Relaxed point defects in CeCaAlGeO6 (R3)

Each is one defect in a periodic cell, named by the atoms that it adds and removes. Nearby atoms may have rearranged, and its site needn't be the most stable one. Unless it was free, the lattice is the bulk crystal's, which may come from another functional.

One interstitial H atom (Al4Ca4Ce4Ge4HO24, net moment 4.9 μB), relaxed in r2SCAN+U with the lattice free:
41
Lattice="5.3369 3.0713 -4.3438 5.3557 -3.0824 4.359 0.0003 -6.1829 -4.372" pbc="T T T"
Ca 7.948 -4.64 -6.441
Al 5.324 -3.102 -5.44
O 3.755 -3.899 -4.612
O 9.184 -3.71 -4.419
Ce 2.715 -1.496 -4.365
O 3.941 0.618 -4.359
O 8.197 -6.205 -4.332
O 6.533 -4.091 -4.304
Ce 7.982 -1.541 -4.295
O 5.373 -1.691 -4.159
O 2.737 -6.326 -4.123
Ge 5.371 -0.022 -3.265
Ge 2.751 -4.678 -3.204
Ge 8.021 -4.658 -3.242
O 2.587 -2.997 -2.361
Ca 2.825 1.449 -2.4
O 5.317 1.621 -2.307
O 5.053 -7.694 -2.234
O 4.226 -5.091 -2.211
O 9.53 -5.149 -2.207
Ca 0.055 -3.056 -2.221
O 7.778 -3.104 -2.186
O 6.799 -0.584 -2.174
O 6.891 -5.705 -2.073
Ca 5.356 -2.999 -2.097
O 4.097 -0.742 -2.062
O 1.497 -5.407 -2.025
Al 5.242 -6.137 -1.131
Al 2.679 -1.544 -1.078
Al 8.024 -1.548 -1.104
H 7.167 -6.791 -0.673
O 1.226 -2.363 -0.176
O 3.961 -2.525 -0.073
Ce 0.002 -0.068 -0.05
O 6.544 -7.141 -0.007
O 6.61 -2.188 0.003
Ce 5.334 -0.025 0.03
O 5.557 -4.676 0.063
Ge 5.346 -3.083 1.096
O 4.14 -4.043 2.185
O 6.802 -3.599 2.221
